Relaxed structures: Sc2SSe2

In Sc2SSe2, every Sc atom was replaced by Ga, Y, La or Bi. Each began in the structure of Sc2SSe2, and the atoms and the lattice relaxed within its symmetry.

Sc2SSe2 (C2/m), relaxed in PBEsol (VASP):
{"group": "C2/m", "cell": {"a": 6.426, "b": 11.3, "c": 6.398, "beta": 107.01}, "sites": [["S", "4i", 0.2292, 0.5, 0.2337], ["Sc", "2a", 0, 0, 0], ["Sc", "2d", 0, 0.5, 0.5], ["Sc", "4g", 0, 0.3373, 0], ["Se", "8j", 0.2411, 0.1658, 0.2568]]}

Sc2SSe2 (C2/m), relaxed in AM05 (SIESTA):
{"group": "C2/m", "cell": {"a": 6.452, "b": 11.34, "c": 6.431, "beta": 107.07}, "sites": [["S", "4i", 0.2282, 0.5, 0.2332], ["Sc", "2a", 0, 0, 0], ["Sc", "2d", 0, 0.5, 0.5], ["Sc", "4g", 0, 0.3384, 0], ["Se", "8j", 0.2416, 0.1653, 0.2554]]}

Ga2SSe2 (C2/m), relaxed in PBEsol (VASP):
{"group": "C2/m", "cell": {"a": 6.257, "b": 11.34, "c": 6.281, "beta": 107.76}, "sites": [["Ga", "2a", 0, 0, 0], ["Ga", "2d", 0, 0.5, 0.5], ["Ga", "4g", 0, 0.3645, 0], ["S", "4i", 0.2437, 0.5, 0.2496], ["Se", "8j", 0.2422, 0.3406, 0.7628]]}

Ga2SSe2 (C2/m), relaxed in AM05 (SIESTA):
{"group": "C2/m", "cell": {"a": 6.31, "b": 11.591, "c": 6.338, "beta": 107.85}, "sites": [["Ga", "2a", 0, 0, 0], ["Ga", "2d", 0, 0.5, 0.5], ["Ga", "4g", 0, 0.3692, 0], ["S", "4i", 0.2455, 0.5, 0.2502], ["Se", "8j", 0.2406, 0.3425, 0.7637]]}

Y2SSe2 (C2/m), relaxed in PBEsol (VASP):
{"group": "C2/m", "cell": {"a": 6.856, "b": 12.033, "c": 6.767, "beta": 107.08}, "sites": [["S", "4i", 0.224, 0.5, 0.2289], ["Se", "8j", 0.2416, 0.1644, 0.2544], ["Y", "2a", 0, 0, 0], ["Y", "2d", 0, 0.5, 0.5], ["Y", "4g", 0, 0.3346, 0]]}

Y2SSe2 (C2/m), relaxed in AM05 (SIESTA):
{"group": "C2/m", "cell": {"a": 6.881, "b": 12.071, "c": 6.801, "beta": 107.1}, "sites": [["S", "4i", 0.223, 0.5, 0.2287], ["Se", "8j", 0.2419, 0.164, 0.253], ["Y", "2a", 0, 0, 0], ["Y", "2d", 0, 0.5, 0.5], ["Y", "4g", 0, 0.3353, 0]]}

La2SSe2 (C2/m), relaxed in PBEsol (VASP):
{"group": "C2/m", "cell": {"a": 7.36, "b": 12.875, "c": 7.143, "beta": 107.06}, "sites": [["La", "2a", 0, 0, 0], ["La", "2d", 0, 0.5, 0.5], ["La", "4g", 0, 0.3321, 0], ["S", "4i", 0.2108, 0.5, 0.2177], ["Se", "8j", 0.2428, 0.1602, 0.2466]]}

La2SSe2 (C2/m), relaxed in AM05 (SIESTA):
{"group": "C2/m", "cell": {"a": 7.414, "b": 12.975, "c": 7.224, "beta": 107.25}, "sites": [["La", "2a", 0, 0, 0], ["La", "2d", 0, 0.5, 0.5], ["La", "4g", 0, 0.3336, 0], ["S", "4i", 0.2105, 0.5, 0.219], ["Se", "8j", 0.2437, 0.1595, 0.2444]]}

Bi2SSe2 (C2/m), relaxed in r2SCAN (VASP):
{"group": "C2/m", "cell": {"a": 7.142, "b": 12.5, "c": 7.06, "beta": 107.52}, "sites": [["Bi", "2a", 0, 0, 0], ["Bi", "2d", 0, 0.5, 0.5], ["Bi", "4g", 0, 0.3377, 0], ["S", "4i", 0.2239, 0.5, 0.2265], ["Se", "8j", 0.2449, 0.1634, 0.2574]]}

Bi2SSe2 (C2/m), relaxed in PBEsol (VASP):
{"group": "C2/m", "cell": {"a": 7.068, "b": 12.361, "c": 6.977, "beta": 107.37}, "sites": [["Bi", "2a", 0, 0, 0], ["Bi", "2d", 0, 0.5, 0.5], ["Bi", "4g", 0, 0.3371, 0], ["S", "4i", 0.2267, 0.5, 0.229], ["Se", "8j", 0.2435, 0.165, 0.2606]]}

Bi2SSe2 (C2/m), relaxed in AM05 (SIESTA):
{"group": "C2/m", "cell": {"a": 7.152, "b": 12.522, "c": 7.078, "beta": 107.55}, "sites": [["Bi", "2a", 0, 0, 0], ["Bi", "2d", 0, 0.5, 0.5], ["Bi", "4g", 0, 0.3377, 0], ["S", "4i", 0.225, 0.5, 0.2278], ["Se", "8j", 0.2447, 0.1639, 0.258]]}

Ga2SSe2 (C2/m), held on the lattice of Sc2SSe2, relaxed in r2SCAN (VASP):
{"group": "C2/m", "cell": {"a": 6.529, "b": 11.465, "c": 6.492, "beta": 107.21}, "sites": [["Ga", "2a", 0, 0, 0], ["Ga", "2d", 0, 0.5, 0.5], ["Ga", "4g", 0, 0.369, 0], ["S", "4i", 0.234, 0.5, 0.245], ["Se", "8j", 0.2372, 0.3439, 0.7709]]}

Ga2SSe2 (C2/m), held on the lattice of Sc2SSe2, relaxed in PBEsol (VASP):
{"group": "C2/m", "cell": {"a": 6.426, "b": 11.3, "c": 6.398, "beta": 107.01}, "sites": [["Ga", "2a", 0, 0, 0], ["Ga", "2d", 0, 0.5, 0.5], ["Ga", "4g", 0, 0.3647, 0], ["S", "4i", 0.2348, 0.5, 0.2453], ["Se", "8j", 0.2417, 0.3413, 0.7676]]}

Ga2SSe2 (C2/m), held on the lattice of Sc2SSe2, relaxed in AM05 (SIESTA):
{"group": "C2/m", "cell": {"a": 6.452, "b": 11.34, "c": 6.431, "beta": 107.08}, "sites": [["Ga", "2a", 0, 0, 0], ["Ga", "2d", 0, 0.5, 0.5], ["Ga", "4g", 0, 0.3656, 0], ["S", "4i", 0.236, 0.5, 0.2456], ["Se", "8j", 0.242, 0.341, 0.7667]]}
